Relaxed crystal structures

HoS (Fm-3m), relaxed in r2SCAN:
{"group": "Fm-3m", "cell": {"a": 5.473}, "sites": [["Ho", "4a", 0, 0, 0], ["S", "4b", 0.5, 0.5, 0.5]]}

HoTm (P-6m2), relaxed in r2SCAN:
{"group": "P-6m2", "cell": {"a": 3.554, "c": 5.704}, "sites": [["Ho", "1a", 0, 0, 0], ["Tm", "1d", "1/3", "2/3", 0.5]]}

HoTm (P4/mmm), relaxed in r2SCAN:
{"group": "P4/mmm", "cell": {"a": 3.51, "c": 4.966}, "sites": [["Ho", "1a", 0, 0, 0], ["Tm", "1d", 0.5, 0.5, 0.5]]}

Tm4S3 (Pm-3m), relaxed in r2SCAN:
{"group": "Pm-3m", "cell": {"a": 5.363}, "sites": [["Tm", "1a", 0, 0, 0], ["Tm", "3c", 0, 0.5, 0.5], ["S", "3d", 0.5, 0, 0]]}

Ho3S4 (I-43d), relaxed in r2SCAN:
{"group": "I-43d", "cell": {"a": 8.256}, "sites": [["Ho", "12a", 0.375, 0, 0.25], ["S", "16c", 0.0698, 0.0698, 0.0698]]}

Tm3S2 (R-3m), relaxed in r2SCAN:
{"group": "R-3m", "cell": {"a": 3.744, "c": 27.98}, "sites": [["Tm", "3a", 0, 0, 0], ["Tm", "6c", 0, 0, 0.2155], ["S", "6c", 0, 0, 0.3904]]}

Ho3Tm (P-6m2), relaxed in r2SCAN:
{"group": "P-6m2", "cell": {"a": 3.545, "c": 11.423}, "sites": [["Ho", "2g", 0, 0, 0.2514], ["Tm", "1c", "1/3", "2/3", 0], ["Ho", "1f", "2/3", "1/3", 0.5]]}

Tm3S2 (P-3m1), relaxed in r2SCAN:
{"group": "P-3m1", "cell": {"a": 3.712, "c": 9.437}, "sites": [["Tm", "1a", 0, 0, 0], ["Tm", "2d", "1/3", "2/3", 0.6468], ["S", "2d", "1/3", "2/3", 0.1706]]}

Tm4S3 (R-3m), relaxed in PBEsol:
{"group": "R-3m", "cell": {"a": 3.713, "c": 36.967}, "sites": [["Tm", "6c", 0, 0, 0.1287], ["Tm", "6c", 0, 0, 0.3783], ["S", "3a", 0, 0, 0], ["S", "6c", 0, 0, 0.2473]]}

HoS2 (P4/nmm), relaxed in r2SCAN:
{"group": "P4/nmm", "origin": 2, "cell": {"a": 3.84, "c": 7.901}, "sites": [["Ho", "2c", 0.25, 0.25, 0.2737], ["S", "2c", 0.25, 0.25, 0.6317], ["S", "2a", 0.75, 0.25, 0]]}

TmS (P63/mmc), relaxed in r2SCAN:
{"group": "P6_3/mmc", "cell": {"a": 3.781, "c": 19.343}, "sites": [["Tm", "2a", 0, 0, 0], ["Tm", "4f", "1/3", "2/3", 0.6614], ["S", "2b", 0, 0, 0.25], ["S", "4f", "1/3", "2/3", 0.0817]]}
